Relaxed crystal structures

BaCa5O6 (C2/m), relaxed in r2SCAN:
{"group": "C2/m", "cell": {"a": 6.056, "b": 10.495, "c": 6.029, "beta": 109.58}, "sites": [["Ba", "2a", 0, 0, 0], ["Ca", "2d", 0, 0.5, 0.5], ["Ca", "4g", 0, 0.3332, 0], ["Ca", "4h", 0, 0.1699, 0.5], ["O", "4i", 0.2676, 0, 0.7364], ["O", "8j", 0.2356, 0.3217, 0.7433]]}

BaMg5O6 (C2/m), relaxed in r2SCAN:
{"group": "C2/m", "cell": {"a": 5.539, "b": 9.644, "c": 5.475, "beta": 109.77}, "sites": [["Ba", "2a", 0, 0, 0], ["Mg", "2d", 0, 0.5, 0.5], ["Mg", "4g", 0, 0.3274, 0], ["Mg", "4h", 0, 0.172, 0.5], ["O", "4i", 0.2708, 0, 0.7101], ["O", "8j", 0.2193, 0.3108, 0.7456]]}

SrMg5O6 (C2/m), relaxed in r2SCAN:
{"group": "C2/m", "cell": {"a": 5.402, "b": 9.392, "c": 5.371, "beta": 109.43}, "sites": [["Sr", "2a", 0, 0, 0], ["Mg", "2d", 0, 0.5, 0.5], ["Mg", "4g", 0, 0.3312, 0], ["Mg", "4h", 0, 0.1714, 0.5], ["O", "4i", 0.2683, 0, 0.726], ["O", "8j", 0.2306, 0.3185, 0.7434]]}
